Relaxed structures from a DFT study of these cases:
- HfCl4 adsorbed on hydroxylated wurtzite ZnO(0001), with 5.6 bridging OH per nm²
- the reaction HfCl4 → HfCl3* + Cl* on hydroxylated wurtzite ZnO(0001), with 5.6 bridging OH per nm²
- the reaction O-H* + HfCl4 → O-HfCl3* + HCl on hydroxylated wurtzite ZnO(0001), with 5.6 bridging OH per nm²

They can include metastable forms and reference structures, such as a clean host or a free molecule. Learned potentials proposed many of the starting structures, and made any amorphous part.

A slab (Cl3H11HfO54Zn48), relaxed in r2SCAN+rVV10 with the first 54 atoms held:
117
Lattice="11.174 0 0 -5.587 9.677 0 0 0 30" pbc="T T F"
H 0.863 1.576 6
H 6.45 1.576 6
H 0.863 4.802 6
H 6.45 4.802 6
H 0.863 8.027 6
H 6.45 8.027 6
O 0.86 1.577 6.964
O 6.447 1.577 6.964
O 3.672 3.197 6.997
O 9.259 3.197 6.997
O 0.86 4.803 6.964
O 6.447 4.803 6.964
O -1.915 6.423 6.997
O 3.672 6.423 6.997
O 0.86 8.028 6.964
O 6.447 8.029 6.964
O -1.915 9.648 6.997
O 3.672 9.648 6.997
Zn 4.475 1.585 7.592
Zn 10.062 1.585 7.592
Zn 1.898 3.19 7.626
Zn 7.486 3.19 7.626
Zn -1.112 4.81 7.592
Zn 4.475 4.81 7.592
Zn -3.688 6.416 7.626
Zn 1.898 6.416 7.626
Zn -1.112 8.036 7.592
Zn 4.475 8.036 7.592
Zn -3.688 9.642 7.626
Zn 1.898 9.642 7.626
O 4.606 1.587 9.586
O 10.193 1.587 9.586
O 1.752 3.179 9.559
O 7.339 3.179 9.559
O -0.981 4.812 9.586
O 4.606 4.812 9.586
O 1.752 6.405 9.559
O 7.339 6.405 9.559
O -0.981 8.038 9.586
O 4.606 8.038 9.586
O -3.836 9.63 9.559
O 1.752 9.63 9.559
Zn 3.638 3.2 10.166
Zn 9.225 3.2 10.166
Zn -1.949 6.425 10.166
Zn 3.638 6.425 10.166
Zn -1.949 9.651 10.166
Zn 3.638 9.651 10.166
Zn 0.864 1.565 10.272
Zn 6.451 1.565 10.272
Zn 0.864 4.791 10.272
Zn 6.451 4.79 10.272
Zn 0.864 8.016 10.272
Zn 6.451 8.016 10.272
O 3.643 3.186 12.131
O 3.61 6.394 12.134
O -2.002 9.664 12.137
O 3.608 9.656 12.127
O 6.461 1.542 12.239
O 0.838 1.551 12.192
O 9.177 3.223 12.173
O 0.861 4.808 12.205
O 6.471 4.851 12.224
O -1.97 6.439 12.155
O 0.879 7.986 12.232
O 6.479 8.009 12.214
Zn 10.141 1.583 12.742
Zn 4.571 8.025 12.682
Zn -1.032 8.067 12.737
Zn 4.552 1.565 12.779
Zn 1.779 3.166 12.805
Zn -1.012 4.845 12.756
Zn 4.577 4.803 12.763
Zn 7.305 3.207 12.859
Zn 1.81 6.374 12.933
Zn -3.831 9.639 12.921
Zn 1.805 9.589 12.903
Zn 7.4 6.441 12.986
O 4.533 8.036 14.592
O 4.586 1.563 14.74
O 10.076 1.656 14.701
O 1.76 3.13 14.712
O 4.611 4.75 14.712
O -1.002 4.842 14.744
O -1.014 8.172 14.68
O 7.267 3.238 14.873
O 1.857 6.296 14.928
O 1.84 9.501 14.897
O -3.884 9.67 14.874
Zn 9.16 3.273 15.024
O -3.691 6.474 14.98
Zn 3.609 3.188 15.25
Zn 3.759 6.411 15.347
Zn 3.58 0.014 15.374
Zn 6.467 1.502 15.404
Zn -1.797 6.522 15.437
Zn 3.739 9.637 15.375
Zn 0.788 7.907 15.462
Zn 0.708 1.619 15.638
Zn 0.808 4.695 15.596
Zn 6.35 4.948 15.637
Zn 6.263 8.101 15.608
O 10.853 0.03 16.701
O -0.221 6.628 16.726
O 5.294 6.578 16.664
O 0.709 3.216 16.991
O 6.157 1.027 17.227
O 3.465 3.063 17.252
H 2.487 3.065 17.391
H 5.271 6.405 17.609
H -0.359 6.88 17.644
H 5.174 9.67 17.657
H 0.134 3.263 17.76
Cl -2.32 9.669 17.751
Cl 6.376 4.015 17.967
Hf 4.892 1.951 18.198
Cl 5.031 1.634 20.525

A slab (Cl4H12HfO54Zn48), relaxed in r2SCAN+rVV10 with the first 54 atoms held:
119
Lattice="11.174 0 0 -5.587 9.677 0 0 0 30" pbc="T T F"
H 0.863 1.576 6
H 6.45 1.576 6
H 0.863 4.802 6
H 6.45 4.802 6
H 0.863 8.027 6
H 6.45 8.027 6
O 0.86 1.577 6.964
O 6.447 1.577 6.964
O 3.672 3.197 6.997
O 9.259 3.197 6.997
O 0.86 4.803 6.964
O 6.447 4.803 6.964
O -1.915 6.423 6.997
O 3.672 6.423 6.997
O 0.86 8.028 6.964
O 6.447 8.029 6.964
O -1.915 9.648 6.997
O 3.672 9.648 6.997
Zn 4.475 1.585 7.592
Zn 10.062 1.585 7.592
Zn 1.898 3.19 7.626
Zn 7.486 3.19 7.626
Zn -1.112 4.81 7.592
Zn 4.475 4.81 7.592
Zn -3.688 6.416 7.626
Zn 1.898 6.416 7.626
Zn -1.112 8.036 7.592
Zn 4.475 8.036 7.592
Zn -3.688 9.642 7.626
Zn 1.898 9.642 7.626
O 4.606 1.587 9.586
O 10.193 1.587 9.586
O 1.752 3.179 9.559
O 7.339 3.179 9.559
O -0.981 4.812 9.586
O 4.606 4.812 9.586
O 1.752 6.405 9.559
O 7.339 6.405 9.559
O -0.981 8.038 9.586
O 4.606 8.038 9.586
O -3.836 9.63 9.559
O 1.752 9.63 9.559
Zn 3.638 3.2 10.166
Zn 9.225 3.2 10.166
Zn -1.949 6.425 10.166
Zn 3.638 6.425 10.166
Zn -1.949 9.651 10.166
Zn 3.638 9.651 10.166
Zn 0.864 1.565 10.272
Zn 6.451 1.565 10.272
Zn 0.864 4.791 10.272
Zn 6.451 4.79 10.272
Zn 0.864 8.016 10.272
Zn 6.451 8.016 10.272
O 9.205 0.009 12.14
O 3.632 3.161 12.144
O 3.636 6.458 12.137
O -1.925 9.628 12.13
O 0.866 1.563 12.208
O 6.462 1.634 12.202
O 9.222 3.22 12.151
O 6.442 4.825 12.2
O -1.975 6.382 12.174
O 0.867 8.011 12.211
O 6.403 7.992 12.201
O 0.872 4.761 12.266
Zn 4.554 4.81 12.721
Zn 4.593 1.562 12.801
Zn 10.151 1.612 12.786
Zn 1.817 6.404 12.835
Zn -1.029 7.997 12.762
Zn 4.537 8.083 12.825
Zn -3.791 9.591 12.766
Zn 1.767 9.673 12.808
Zn 1.826 3.127 12.893
Zn 7.388 3.243 12.893
Zn -1.03 4.792 12.872
Zn 7.349 6.418 12.925
O 4.447 4.815 14.644
O 7.24 0.01 14.742
O -0.957 1.666 14.741
O -0.987 7.942 14.729
O -3.764 9.492 14.677
O 4.632 1.478 14.758
O 7.388 3.38 14.829
O 1.831 6.397 14.827
O 4.427 8.215 14.788
O 1.867 3.018 14.916
O -0.954 4.765 14.888
O 7.303 6.447 14.884
Zn 0.951 4.701 15.287
Zn 0.857 8.033 15.3
Zn -1.92 9.569 15.283
Zn 9.102 0.151 15.381
Zn 0.854 1.362 15.396
Zn 3.792 3.135 15.397
Zn -2.008 6.386 15.398
Zn 3.719 6.468 15.397
Zn 6.482 1.738 15.577
Zn 9.195 3.143 15.565
Zn 6.23 4.866 15.569
Zn 6.27 8.055 15.609
O 8.262 1.473 16.674
O 5.367 3.213 16.7
O 5.291 6.457 16.699
O 0.657 0.043 16.93
O -1.747 6.695 17.318
O -2.297 9.353 17.275
H -3.28 9.484 17.352
H -2.118 8.4 17.469
H 8.313 1.481 17.633
Cl 1.797 4.812 17.586
H 0.058 0.175 17.672
H 5.257 3.2 17.655
H 5.171 6.434 17.652
Cl 1.03 8.033 17.71
Cl -1.253 3.689 18.009
Hf -0.356 5.984 18.291
Cl -0.725 6.396 20.55
